Relaxed structures from a DFT study of gaseous ZrH2Cl2; name: dichlorodihydridozirconium

They can include metastable forms and fragments. An ion may have rearranged or come apart. Learned potentials proposed many of the starting structures.

The neutral form of ZrH2Cl2 (2 Cl, 2 H and 1 Zr atoms, singlet), relaxed in ωB97X-D3(BJ):
5
pbc="F F F"
Zr -0.035 0.057 0.007
H -0.174 1.419 -1.212
H -1.061 0.458 1.472
Cl 2.175 -0.072 0.688
Cl -0.905 -1.861 -0.956

The cation of ZrH2Cl2 (2 Cl, 2 H and 1 Zr atoms, charge +1, doublet), relaxed in ωB97X-D3(BJ):
5
pbc="F F F"
Zr -0.17 -0.667 -0.172
H 0.266 0.48 1.623
H 0.337 1.016 1.061
Cl 1.699 -0.86 -1.443
Cl -2.133 0.031 -1.069

The anion of ZrH2Cl2 (2 Cl, 2 H and 1 Zr atoms, charge -1, doublet), relaxed in ωB97X-D3(BJ):
5
pbc="F F F"
Zr 0 -0.003 0.002
H -0.097 1.351 -1.326
H -1.014 0.34 1.569
Cl 2.299 0.174 0.79
Cl -1.188 -1.862 -1.035
